Relaxed surfaces of LuNiZnSi2 (I-4m2)

Miller indices refer to the conventional cell with roughly a = 3.9 Å, c = 10.0 Å. A slab's termination, or an adsorbate's site, needn't be the most stable one. Unless it was free, the lattice is the bulk crystal's, which may come from another functional.

A (112) slab (6 Lu, 6 Ni, 12 Si and 6 Zn atoms), relaxed in r2SCAN:
30
Lattice="5.4741 0 0 0 5.7324 0 0 0 28.3709" pbc="T T F"
Si 0.073 3.363 7.618
Zn 3.891 1.586 7.817
Ni 1.363 1.628 8.327
Lu 2.722 4.43 8.254
Si 5.409 5.511 8.531
Si 2.838 2.078 10.008
Zn 1.331 0.265 10.488
Ni 4.147 0.24 10.62
Lu 0.013 3.154 10.598
Si 2.727 4.141 11.126
Si 0.046 0.79 12.421
Lu 2.757 1.807 12.98
Ni 1.391 4.679 13.016
Zn 4.118 4.69 12.978
Si 0.021 2.829 13.524
Si 2.758 5.221 14.847
Lu 0.019 0.51 15.391
Zn 1.381 3.36 15.393
Ni 4.128 3.37 15.355
Si 2.783 1.527 15.95
Si 5.464 3.909 17.245
Ni 1.41 2.077 17.751
Lu 2.75 4.895 17.773
Zn 4.068 2.052 17.883
Si 0.101 0.238 18.363
Si 2.672 2.538 19.84
Ni 4.1 0.689 20.044
Lu 5.459 3.619 20.116
Zn 1.154 0.731 20.554
Si 2.81 4.686 20.753

A (103) slab (6 Lu, 6 Ni, 12 Si and 6 Zn atoms), relaxed in r2SCAN with the first 10 atoms held:
30
Lattice="3.8708 0 0 -1.9354 7.6864 0 0 0 29.1905" pbc="T T F"
Ni 0 3.489 12.693
Si 0 1.136 12.934
Lu 0 6.601 13.327
Si 1.935 4.38 13.72
Zn 1.935 2.027 13.961
Ni 0 0.565 15.229
Si 1.935 5.898 15.47
Lu 0 3.677 15.863
Si 1.935 1.456 16.256
Zn 0 6.789 16.498
Si 0.001 6.88 7.878
Ni 1.936 1.586 7.998
Si 0.001 2.69 8.376
Lu 1.936 4.864 8.375
Zn 0.001 0.232 8.775
Ni 0 6.365 10.272
Si 0 3.996 10.366
Lu 1.936 1.8 10.745
Si 1.936 7.305 11.154
Zn 1.936 4.927 11.426
Ni 1.935 5.318 17.759
Si 1.935 2.974 18.023
Lu -0.001 0.723 18.35
Si 0 6.188 18.79
Zn -0.001 3.779 19.135
Ni 1.934 2.426 20.319
Si -0.001 7.673 20.616
Lu 1.935 5.443 20.835
Zn -0.001 1.132 21.33
Si -0.001 3.465 21.534

A (110) slab (12 Lu, 12 Ni, 24 Si and 12 Zn atoms), relaxed in r2SCAN:
60
Lattice="5.4741 0 0 0 10.0736 0 0 0 31.6622" pbc="T T F"
Si 0.081 3.893 7.729
Si 5.393 6.181 7.729
Lu 2.737 5.037 7.833
Zn 3.864 2.356 8.637
Zn 1.61 7.718 8.637
Ni 1.403 2.644 9.096
Ni 4.072 7.43 9.096
Si 5.403 1.186 10.139
Si 0.071 8.888 10.139
Lu 2.737 0 10.32
Si 2.832 3.855 10.422
Si 2.642 6.218 10.422
Lu 0 5.037 10.469
Zn 1.308 2.472 11.655
Zn 4.166 7.602 11.655
Ni 4.159 2.505 11.784
Ni 1.315 7.569 11.784
Lu 0 0 13.033
Si 2.72 1.161 13.052
Si 0.033 3.872 13.129
Lu 2.737 5.037 13.135
Si 5.441 6.201 13.129
Si 2.754 8.912 13.052
Ni 1.394 2.518 14.487
Zn 4.084 2.516 14.453
Zn 1.39 7.557 14.453
Ni 4.08 7.555 14.487
Lu 2.737 0 15.802
Si 0.006 1.155 15.8
Si 5.468 8.918 15.8
Si 2.743 3.881 15.863
Lu 0 5.037 15.86
Si 2.731 6.192 15.863
Zn 1.347 2.521 17.209
Ni 4.131 2.518 17.175
Ni 1.343 7.555 17.175
Zn 4.127 7.553 17.209
Lu 0 0 18.527
Si 2.77 1.165 18.534
Si 2.704 8.909 18.534
Si 5.457 3.875 18.61
Lu 2.737 5.037 18.629
Si 0.017 6.198 18.61
Ni 1.422 2.532 19.878
Ni 4.052 7.542 19.878
Zn 4.045 2.565 20.007
Zn 1.429 7.509 20.007
Lu 2.737 0 21.194
Si 0.095 1.182 21.24
Si 5.379 8.892 21.24
Lu 0 5.037 21.342
Si 2.666 3.851 21.524
Si 2.808 6.222 21.524
Ni 4.14 2.393 22.566
Ni 1.335 7.681 22.566
Zn 1.127 2.681 23.025
Zn 4.347 7.393 23.025
Lu 0 0 23.829
Si 2.818 1.144 23.934
Si 2.656 8.93 23.934

A (114) slab (12 Lu, 12 Ni, 24 Si and 12 Zn atoms), relaxed in r2SCAN with the first 22 atoms held:
60
Lattice="7.9263 0 0 -3.7805 10.2747 0 0 0 26.3595" pbc="T T F"
Lu 2.256 3.746 11.327
Lu 0.365 8.884 11.327
Si 3.937 1.449 12.179
Si 2.047 6.586 12.179
Ni 6.219 0.83 12.253
Si -0.371 2.78 12.327
Zn 5.274 3.399 12.253
Ni 4.328 5.967 12.253
Si -2.261 7.917 12.327
Zn 3.383 8.536 12.253
Lu 1.31 0.482 13.18
Lu -0.58 5.619 13.18
Si 1.102 3.322 14.032
Si -0.789 8.459 14.032
Zn 4.328 0.134 14.106
Ni 3.383 2.703 14.106
Zn 2.438 5.272 14.106
Ni 1.493 7.84 14.106
Si 4.72 4.653 14.18
Si 2.83 9.79 14.18
Lu 6.401 2.355 15.033
Lu 4.511 7.493 15.033
Lu 0.131 0.08 7.892
Zn -0.678 10.073 8.303
Si -0.318 2.776 8.383
Si -2.141 8.116 8.408
Si 3.472 4.05 8.531
Si 1.648 9.287 8.451
Zn 1.178 4.601 8.634
Ni 2.045 2.216 8.69
Ni 0.113 7.644 8.863
Lu 5.12 1.881 9.49
Lu 3.231 7.026 9.459
Si 4.892 4.703 10.244
Zn -1.735 6.697 10.295
Si 2.947 9.868 10.336
Si 2.467 0.836 10.438
Zn 0.198 1.563 10.425
Ni -0.756 4.088 10.393
Si 0.57 6.043 10.424
Ni -2.7 9.252 10.509
Ni 0.57 4.639 15.839
Si 0.164 0.042 15.934
Si -1.695 5.136 15.933
Zn -0.434 7.162 15.936
Si 1.917 6.572 16.024
Ni -1.348 9.688 15.973
Si 3.764 1.376 16.108
Zn 1.485 2.042 16.054
Lu 3.531 4.213 16.869
Lu 1.635 9.356 16.889
Ni -0.497 1.537 17.526
Ni -2.283 6.474 17.668
Zn -3.192 8.823 17.741
Si 5.228 1.861 17.83
Si 0.843 3.408 17.919
Si 3.315 6.9 17.911
Si -0.851 8.413 17.981
Zn 6.395 3.966 18.101
Lu 0.574 6.087 18.461
